Relaxed surfaces of AgZn2InTe4 (I-42m)

Miller indices refer to the conventional cell with roughly a = 6.3 Å, c = 12.3 Å. A slab's termination, or an adsorbate's site, needn't be the most stable one. Unless it was free, the lattice is the bulk crystal's, which may come from another functional.

A (110) slab (3 Ag, 3 In, 12 Te and 6 Zn atoms), relaxed in r2SCAN+rVV10 with the first 8 atoms held:
24
Lattice="7.6688 0 0 -2.5602 7.2288 0 0 0 25.4891" pbc="T T F"
In 0 0 11.626
Te -0.074 2.792 11.626
Ag 2.554 3.614 11.626
Te 2.452 6.367 11.626
Zn 3.834 0 13.839
Te 3.92 2.649 13.814
Zn -1.28 3.614 13.839
Te -1.195 6.264 13.863
Te -0.223 2.851 7.052
Te 2.347 6.488 7.052
Ag 7.297 0.262 7.827
In 2.171 3.886 7.809
Zn -1.225 3.579 9.356
Te -1.162 6.24 9.422
Zn 1.326 7.189 9.356
Te 3.959 2.622 9.453
Te -0.086 2.633 15.988
Te 2.598 6.431 15.988
In 2.528 3.633 16.065
Ag -2.289 7.037 16.322
Zn 3.417 0.158 17.671
Zn 6.101 3.955 17.671
Te 3.846 2.701 18.351
Te -1.185 6.257 18.711

A (102) slab (5 Ag, 5 In, 20 Te and 10 Zn atoms), relaxed in r2SCAN+rVV10:
40
Lattice="6.2592 0 0 0 17.7087 0 0 0 23.429" pbc="T T F"
Te 4.884 2.081 6.824
Te 4.716 10.841 7.012
Te 4.517 15.647 7.104
Te 4.567 6.616 7.347
Ag 5.73 13.295 7.686
Zn 5.933 17.621 7.858
In 5.874 4.283 8.038
Zn 5.905 8.783 7.977
Ag 3.575 2.237 9.262
In 3.252 11.135 9.342
Te 1.762 0.026 9.408
Te 1.631 13.408 9.371
Zn 3.287 15.51 9.369
Te 1.677 8.776 9.541
Zn 3.161 6.601 9.597
Te 1.733 4.372 9.778
Zn 0.119 13.34 11.511
Te 4.772 15.451 11.629
In 0.191 0.005 11.715
Te 4.775 6.518 11.711
Ag 6.228 8.859 11.715
Te 4.775 11.2 11.718
Te 4.772 2.268 11.8
Zn 0.119 4.378 11.918
Te 1.733 13.347 13.652
Zn 3.161 11.118 13.832
Te 1.677 8.943 13.888
Te 1.762 17.693 14.021
Zn 3.287 2.209 14.06
Te 1.631 4.311 14.058
In 3.252 6.584 14.087
Ag 3.575 15.482 14.167
In 5.874 13.436 15.391
Zn 5.905 8.936 15.452
Zn 5.933 0.098 15.571
Ag 5.73 4.424 15.743
Te 4.567 11.103 16.082
Te 4.517 2.072 16.325
Te 4.716 6.878 16.417
Te 4.884 15.638 16.605

A (001) slab (2 Ag, 2 In, 8 Te and 4 Zn atoms), relaxed in r2SCAN+rVV10:
16
Lattice="6.2592 0 0 0 6.2592 0 0 0 26.9255" pbc="T T F"
Te 4.469 1.452 8.579
Zn 0 3.13 8.637
Te 1.79 4.807 8.579
Ag 0 0 10.164
In 3.13 3.13 10.406
Te 1.487 1.522 11.995
Te 4.772 4.737 11.995
Zn 3.13 0 13.429
Zn 0 3.13 13.497
Te 4.616 1.607 14.931
Te 1.643 4.652 14.931
In 0 0 16.519
Ag 3.13 3.13 16.761
Zn 3.13 0 18.288
Te 1.339 1.678 18.346
Te 4.92 4.581 18.346

A (101) slab (6 Ag, 6 In, 24 Te and 12 Zn atoms), relaxed in r2SCAN+rVV10 with the first 22 atoms held:
48
Lattice="7.6688 0 0 -2.5602 11.4285 0 0 0 31.197" pbc="T T F"
Te 0.074 1.662 12.162
Te 2.629 7.376 12.162
Ag 5.115 1.142 12.799
Ag 0 6.856 12.799
Te 3.749 3.447 13.436
Te -1.365 9.162 13.436
Zn 1.28 2.856 14.199
Zn 3.834 8.57 14.199
Te 0.102 5.115 14.931
Te 2.657 10.829 14.931
In 5.115 4.57 15.599
In 0 10.284 15.599
Te 1.195 1.199 16.266
Te 3.749 6.913 16.266
Zn 6.395 0.57 16.998
Zn 1.28 6.284 16.998
Te 5.189 2.804 17.761
Te 0.074 8.518 17.761
Ag 2.56 2.284 18.398
Ag 5.115 7.998 18.398
Te 1.195 4.589 19.035
Te 3.749 10.303 19.035
Te 6.214 2.597 7.705
Te 1.336 7.848 7.693
Ag 7.303 0.279 8.122
Zn -0.687 7.466 9.111
Zn 4.167 2.039 9.208
Te 2.651 4.136 9.165
Te 5.302 9.515 9.41
In 0.081 3.375 9.934
In 2.552 8.969 9.857
Te 1.229 11.373 10.666
Te 6.274 5.635 10.76
Zn 3.708 5.117 11.366
Zn -1.276 10.877 11.429
Zn 6.443 3.938 19.835
Zn 1.308 9.686 19.76
Te 2.623 0.465 20.479
Te 5.069 6.19 20.506
In 7.589 0.108 21.235
In 2.442 5.501 21.36
Te 1.052 7.951 21.773
Zn 3.814 2.192 22.018
Te 6.389 2.493 22.032
Zn -1.572 7.918 22.085
Ag 2.965 9.125 23.091
Te 2.454 3.787 23.448
Te 5.404 9.902 23.537
